Relaxed structures: Pnma SrRuO3(100) on P213 ZrOS(110)

1 cell of SrRuO3(100) on 1 of ZrOS(110), with [001] along [001]; the film is strained by +2.9% and +2.5% in the plane and −2.9% along its normal. The learned potential PET-MAD placed the film on the substrate, for up to three pairs of terminations. DFT then relaxed up to 6 Å on each side of the interface, with the rest of the substrate held and the rest of the film rigid, and the same atoms of each slab alone.

The interface (50 O, 10 Ru, 20 S, 10 Sr and 20 Zr atoms), relaxed in r2SCAN+rVV10:
110
Lattice="5.708 0 0 0 8.0724 0 0 0 48" pbc="T T F"
S 5.125 6.307 7.063
S 0.274 2.587 7.556
O 2.346 5.165 7.834
Zr 4.727 0.52 8.082
O 3.213 1.991 8.374
Zr 3.85 4.045 8.394
Zr 1.07 5.971 9.106
O 0.639 8.054 9.104
Zr 1.822 1.511 9.809
O 5.167 4.804 9.771
S 3.314 7.425 9.86
S 2.386 4.021 10.503
S 5.21 2.026 11.111
O 2.308 1.268 11.825
Zr 4.704 4.633 11.818
S 0.479 6.715 11.82
Zr 3.876 0 12.393
O 3.394 6.054 12.585
O 0.54 4.036 13.075
Zr 1.022 2.018 13.267
O 5.168 0.764 13.839
S 3.327 3.367 13.839
Zr 1.832 5.482 13.839
S 2.381 0 14.508
S 5.235 6.054 15.188
Zr 4.686 0.572 15.857
S 0.473 2.687 15.857
O 2.314 5.291 15.857
Zr 3.876 4.036 16.43
O 3.394 2.018 16.621
O 0.54 0 17.112
Zr 1.022 6.054 17.303
Zr 1.832 1.446 17.875
O 5.168 4.8 17.875
S 3.327 7.404 17.875
S 2.381 4.036 18.544
S 5.235 2.018 19.225
O 2.314 1.254 19.893
Zr 4.686 4.609 19.893
S 0.473 6.723 19.893
Zr 3.876 0 20.466
O 3.394 6.054 20.657
O 0.54 4.036 21.148
Zr 1.034 2.04 21.314
O 5.187 0.77 21.859
S 3.329 3.367 21.853
Zr 1.831 5.478 22.002
S 2.389 8.048 22.652
S 5.194 6.07 23.213
Zr 4.769 0.576 23.844
S 0.566 2.635 23.869
O 2.209 5.172 24.105
Zr 3.877 4.005 24.367
O 3.503 1.949 24.687
O 0.328 8.06 25.319
Zr 0.699 6.059 25.591
O 4.778 4.842 25.817
Zr 1.977 1.338 25.945
S 2.994 7.102 26.517
S 0.387 2.836 27.052
O 3.154 2.248 27.266
O 0.303 6.43 27.536
Sr 4.755 0.59 28.568
Ru 1.917 2.633 28.741
Sr 4.685 4.692 28.743
Ru 1.89 6.649 28.681
O 1.567 0.601 28.784
O 2.213 4.638 28.788
O 3.562 6.863 29.815
O 3.552 2.401 29.922
O 0.604 2.88 30.215
O 0.676 6.422 30.266
Sr 1.909 0.593 31.318
O 5.068 0.607 31.399
Ru 4.774 2.629 31.396
O 4.479 4.644 31.41
Ru 4.783 6.658 31.372
Sr 1.918 4.634 31.494
O 3.169 2.393 32.576
O 3.165 6.874 32.552
O 0.331 2.837 32.941
O 0.301 6.461 32.946
Sr 4.756 0.603 33.989
O 1.605 0.603 34.129
Ru 1.921 2.621 34.109
O 2.236 4.639 34.089
Ru 1.921 6.657 34.109
Sr 4.793 4.639 34.229
O 3.514 2.389 35.294
O 3.514 6.889 35.294
O 0.659 2.853 35.608
O 0.659 6.426 35.608
Sr 1.94 0.603 36.673
O 5.09 0.603 36.813
Ru 4.775 2.621 36.793
O 4.459 4.639 36.773
Ru 4.775 6.657 36.793
Sr 1.902 4.639 36.913
O 3.182 2.389 37.978
O 3.182 6.889 37.978
O 0.328 2.853 38.292
O 0.328 6.426 38.292
Sr 4.756 0.603 39.357
O 1.605 0.603 39.497
Ru 1.921 2.621 39.477
O 2.236 4.639 39.457
Ru 1.921 6.657 39.477
Sr 4.793 4.639 39.597
O 3.514 6.889 40.662
O 0.659 2.853 40.976

The strained slab of Pnma SrRuO3(100) alone (30 O, 10 Ru and 10 Sr atoms), relaxed in r2SCAN+rVV10:
50
Lattice="5.708 0 0 0 8.0724 0 0 0 26.88" pbc="T T F"
O 3.486 2.603 6.869
O 0.219 6.623 6.995
Ru 1.994 2.66 7.909
O 1.707 0.646 7.999
Sr 4.773 0.686 8.019
O 2.047 4.689 8.011
Sr 4.668 4.687 8.034
Ru 1.763 6.686 7.969
O 3.54 6.822 9.089
O 0.312 2.792 9.184
O 3.229 2.511 9.515
O 0.627 6.532 9.697
Sr 1.859 0.628 10.645
O 4.975 0.617 10.71
Ru 4.71 2.639 10.729
Sr 1.865 4.582 10.725
O 4.465 4.656 10.726
Ru 4.714 6.656 10.741
O 3.074 6.859 11.88
O 3.264 2.368 12.054
O 0.432 2.838 12.125
O 0.202 6.477 12.323
Sr 4.712 0.59 13.32
Ru 1.877 2.608 13.44
O 2.192 4.627 13.42
Ru 1.877 6.645 13.44
O 1.562 0.59 13.46
Sr 4.75 4.627 13.56
O 3.47 2.377 14.625
O 3.47 6.876 14.625
O 0.616 2.84 14.939
O 0.616 6.413 14.939
Sr 1.896 0.59 16.004
O 5.046 0.59 16.144
Ru 4.731 2.608 16.124
O 4.416 4.627 16.104
Ru 4.731 6.645 16.124
Sr 1.858 4.627 16.244
O 3.138 2.377 17.309
O 3.138 6.876 17.309
O 0.284 2.84 17.623
O 0.284 6.413 17.623
Sr 4.712 0.59 18.688
O 1.562 0.59 18.828
Ru 1.877 2.608 18.808
O 2.192 4.627 18.788
Ru 1.877 6.645 18.808
Sr 4.75 4.627 18.928
O 3.47 6.876 19.993
O 0.616 2.84 20.307

The interface (50 O, 10 Ru, 20 S, 10 Sr and 20 Zr atoms), relaxed in r2SCAN+rVV10:
110
Lattice="5.708 0 0 0 8.0724 0 0 0 48" pbc="T T F"
S 5.125 6.307 7.311
S 0.274 2.587 7.804
O 2.346 5.165 8.082
Zr 4.727 0.52 8.33
O 3.213 1.991 8.623
Zr 3.85 4.045 8.642
Zr 1.07 5.971 9.354
O 0.639 8.054 9.352
O 5.167 4.804 10.02
Zr 1.822 1.511 10.057
S 3.314 7.425 10.108
S 2.386 4.021 10.752
S 5.21 2.026 11.359
O 2.308 1.268 12.073
Zr 4.704 4.633 12.066
S 0.479 6.715 12.068
Zr 3.876 0 12.642
O 3.394 6.054 12.833
O 0.54 4.036 13.324
Zr 1.022 2.018 13.515
O 5.168 0.764 14.088
S 3.327 3.367 14.088
Zr 1.832 5.482 14.088
S 2.381 0 14.756
S 5.235 6.054 15.437
Zr 4.686 0.572 16.106
S 0.473 2.687 16.106
O 2.314 5.291 16.106
Zr 3.876 4.036 16.678
O 3.394 2.018 16.869
O 0.54 0 17.36
Zr 1.022 6.054 17.552
Zr 1.832 1.446 18.124
O 5.168 4.8 18.124
S 3.327 7.404 18.124
S 2.381 4.036 18.793
S 5.235 2.018 19.473
O 2.314 1.254 20.142
Zr 4.686 4.609 20.142
S 0.473 6.723 20.142
Zr 3.876 0 20.714
O 3.394 6.054 20.906
O 0.54 4.036 21.396
Zr 1.033 2.038 21.57
O 5.172 0.794 22.118
S 3.336 3.352 22.172
Zr 1.846 5.476 22.214
S 2.383 0.004 22.866
S 5.211 6.112 23.472
Zr 4.696 0.626 24.104
S 0.498 2.686 24.134
O 2.305 5.263 24.23
Zr 3.94 3.994 24.75
O 3.463 1.893 25.131
O 0.411 0.104 25.472
Zr 0.897 6.095 25.644
O 5.194 4.769 26.073
Zr 1.738 1.45 26.328
S 3.102 7.183 26.624
S 2.417 3.992 26.786
O 0.27 2.441 27.56
O 0.32 6.854 27.619
O 2.175 0.983 28.389
Sr 4.69 4.887 28.52
Ru 1.838 6.939 28.71
Sr 4.714 0.778 28.814
Ru 1.716 3.024 28.768
O 1.394 4.949 29.163
O 3.431 3.051 29.839
O 3.479 6.811 29.851
O 0.533 2.562 30.312
O 0.578 7.247 30.319
Ru 4.67 2.888 31.413
Ru 4.699 6.939 31.426
O 4.376 0.88 31.481
Sr 1.785 4.941 31.489
O 4.91 4.913 31.456
Sr 1.861 0.89 31.571
O 3.069 3.105 32.612
O 3.092 6.742 32.621
O 0.212 2.708 32.999
O 0.227 7.123 33.003
Sr 4.655 4.915 34.042
O 2.135 0.879 34.143
Ru 1.819 2.897 34.162
O 1.504 4.915 34.182
Ru 1.819 6.933 34.162
Sr 4.692 0.879 34.282
O 3.412 3.129 35.347
O 3.412 6.702 35.347
O 0.558 2.666 35.661
O 0.558 7.165 35.661
Sr 1.838 4.915 36.727
O 4.358 0.879 36.827
Ru 4.673 2.897 36.846
Ru 4.673 6.933 36.846
O 4.989 4.915 36.866
Sr 1.801 0.879 36.966
O 3.081 3.129 38.032
O 3.081 6.702 38.032
O 0.227 2.666 38.346
O 0.227 7.165 38.346
Sr 4.655 4.915 39.411
O 2.135 0.879 39.511
Ru 1.819 2.897 39.531
Ru 1.819 6.933 39.531
O 1.504 4.915 39.55
Sr 4.692 0.879 39.651
O 3.412 3.129 40.716
O 3.412 6.702 40.716

The strained slab of Pnma SrRuO3(100) alone (30 O, 10 Ru and 10 Sr atoms), relaxed in r2SCAN+rVV10:
50
Lattice="5.708 0 0 0 8.0724 0 0 0 26.88" pbc="T T F"
O 0.407 2.773 6.96
O 0.406 6.99 6.959
Ru 1.929 2.838 7.958
O 1.908 4.882 8.037
Sr 5.016 4.881 7.964
Ru 1.929 6.926 7.958
O 2.25 0.846 8.055
Sr 4.903 0.846 8.087
O 3.669 3.007 9.084
O 3.67 6.756 9.084
O 0.66 2.72 9.678
O 0.66 7.044 9.678
Sr 1.964 4.882 10.586
O 4.522 0.846 10.741
Ru 4.775 2.853 10.735
O 5.01 4.882 10.746
Ru 4.775 6.91 10.735
Sr 1.956 0.846 10.796
O 3.117 3.05 11.881
O 3.117 6.713 11.881
O 0.239 2.674 12.329
O 0.239 7.09 12.329
Sr 4.69 4.882 13.32
O 2.17 0.846 13.42
Ru 1.855 2.864 13.44
Ru 1.855 6.9 13.44
O 1.54 4.882 13.46
Sr 4.728 0.846 13.56
O 3.448 3.095 14.625
O 3.448 6.668 14.625
O 0.594 2.632 14.939
O 0.594 7.131 14.939
Sr 1.874 4.882 16.004
O 4.394 0.846 16.104
Ru 4.709 2.864 16.124
O 5.024 4.882 16.144
Ru 4.709 6.9 16.124
Sr 1.836 0.846 16.244
O 3.116 3.095 17.309
O 3.116 6.668 17.309
O 0.262 2.632 17.623
O 0.262 7.131 17.623
Sr 4.69 4.882 18.688
O 2.17 0.846 18.788
Ru 1.855 2.864 18.808
O 1.54 4.882 18.828
Ru 1.855 6.9 18.808
Sr 4.728 0.846 18.928
O 3.448 3.095 19.993
O 3.448 6.668 19.993

The interface (50 O, 10 Ru, 20 S, 10 Sr and 20 Zr atoms), relaxed in r2SCAN+rVV10:
110
Lattice="5.708 0 0 0 8.0724 0 0 0 48" pbc="T T F"
S 5.125 6.307 6.877
S 0.274 2.587 7.37
O 2.346 5.165 7.648
Zr 4.727 0.52 7.896
O 3.213 1.991 8.188
Zr 3.85 4.045 8.208
Zr 1.07 5.971 8.92
O 0.639 8.054 8.918
Zr 1.822 1.511 9.623
O 5.167 4.804 9.585
S 3.314 7.425 9.674
S 2.386 4.021 10.317
S 5.21 2.026 10.924
O 2.308 1.268 11.639
Zr 4.704 4.633 11.631
S 0.479 6.715 11.634
Zr 3.876 0 12.207
O 3.394 6.054 12.399
O 0.54 4.036 12.889
Zr 1.022 2.018 13.081
O 5.168 0.764 13.653
S 3.327 3.367 13.653
Zr 1.832 5.482 13.653
S 2.381 0 14.322
S 5.235 6.054 15.002
Zr 4.686 0.572 15.671
S 0.473 2.687 15.671
O 2.314 5.291 15.671
Zr 3.876 4.036 16.244
O 3.394 2.018 16.435
O 0.54 0 16.925
Zr 1.022 6.054 17.117
Zr 1.832 1.446 17.689
O 5.168 4.8 17.689
S 3.327 7.404 17.689
S 2.381 4.036 18.358
S 5.235 2.018 19.039
O 2.314 1.254 19.707
Zr 4.686 4.609 19.707
S 0.473 6.723 19.707
Zr 3.876 0 20.28
O 3.394 6.054 20.471
O 0.54 4.036 20.962
Zr 1.018 2.018 21.131
O 5.16 0.759 21.713
S 3.327 3.356 21.699
Zr 1.837 5.484 21.759
S 2.363 0 22.433
S 5.22 6.07 23.08
Zr 4.675 0.537 23.724
S 0.5 2.617 23.695
O 2.299 5.293 23.759
Zr 3.931 4.011 24.248
O 3.485 1.947 24.553
Zr 0.949 5.959 25.301
O 0.269 8.052 25.253
Zr 1.751 1.464 25.699
O 5.166 4.649 25.672
S 3.025 7.452 26.121
S 2.439 3.939 26.246
O 0.734 5.816 27.518
O 1.264 1.731 27.645
Ru 1.148 7.75 27.804
Ru 0.935 3.778 27.938
Sr 3.963 5.639 28.088
O 5.042 3.495 28.947
O 5.186 7.846 28.936
O 2.346 7.355 29.293
O 2.249 4.024 29.364
Sr 1.05 1.644 30.341
Ru 3.936 7.749 30.436
O 3.572 1.653 30.547
Ru 3.875 3.626 30.474
O 4.239 5.684 30.566
Sr 1.052 5.733 30.682
O 5.535 3.425 31.63
O 5.526 7.971 31.659
O 2.646 3.884 32.043
O 2.662 7.508 31.989
Sr 3.926 1.659 33.074
O 1.368 1.659 33.213
Ru 1.053 3.677 33.194
O 0.738 5.695 33.174
Ru 1.053 7.713 33.194
Sr 3.888 5.695 33.314
O 5.168 3.445 34.379
O 5.168 7.945 34.379
O 2.314 3.909 34.693
O 2.314 7.481 34.693
Sr 1.034 1.659 35.758
O 3.592 1.659 35.897
Ru 3.907 3.677 35.878
O 4.222 5.695 35.858
Ru 3.907 7.713 35.878
Sr 1.072 5.695 35.998
O 5.5 3.445 37.063
O 5.5 7.945 37.063
O 2.646 3.909 37.377
O 2.646 7.481 37.377
Sr 3.926 1.659 38.442
O 0.738 5.695 38.542
O 1.368 1.659 38.582
Ru 1.053 3.677 38.562
Ru 1.053 7.713 38.562
Sr 3.888 5.695 38.682
O 5.168 3.445 39.747
O 5.168 7.945 39.747
O 2.314 3.909 40.061
O 2.314 7.481 40.061
Sr 1.034 1.659 41.126

The strained slab of Pnma SrRuO3(100) alone (30 O, 10 Ru and 10 Sr atoms), relaxed in r2SCAN+rVV10:
50
Lattice="5.708 0 0 0 8.0724 0 0 0 26.88" pbc="T T F"
Sr 3.97 5.663 6.917
O 1.218 1.636 7.008
O 0.708 5.655 6.975
Ru 0.959 3.556 7.171
Ru 0.964 7.801 7.174
O 4.928 3.446 7.732
O 4.93 7.864 7.722
O 2.518 4.019 8.059
O 2.519 7.315 8.054
Ru 3.912 3.617 9.405
O 4.234 5.668 9.447
Ru 3.912 7.72 9.403
O 3.652 1.631 9.521
Sr 1.16 1.64 9.579
Sr 1.126 5.674 9.614
O 5.558 3.446 10.594
O 5.558 7.897 10.591
O 2.637 3.874 10.969
O 2.636 7.469 10.968
Sr 3.929 1.637 12.048
O 0.74 5.673 12.148
O 1.371 1.637 12.187
Ru 1.056 3.655 12.168
Ru 1.056 7.691 12.168
Sr 3.891 5.673 12.288
O 5.171 3.424 13.353
O 5.171 7.923 13.353
O 2.317 3.887 13.667
O 2.317 7.46 13.667
Sr 1.037 1.637 14.732
O 4.225 5.673 14.832
O 3.594 1.637 14.871
Ru 3.91 3.655 14.852
Ru 3.91 7.691 14.852
Sr 1.075 5.673 14.972
O 5.503 3.424 16.037
O 5.503 7.923 16.037
O 2.648 3.887 16.351
O 2.648 7.46 16.351
Sr 3.929 1.637 17.416
Ru 1.056 3.655 17.536
O 0.74 5.673 17.516
Ru 1.056 7.691 17.536
O 1.371 1.637 17.555
Sr 3.891 5.673 17.656
O 5.171 3.424 18.721
O 5.171 7.923 18.721
O 2.317 3.887 19.035
O 2.317 7.46 19.035
Sr 1.037 1.637 20.1
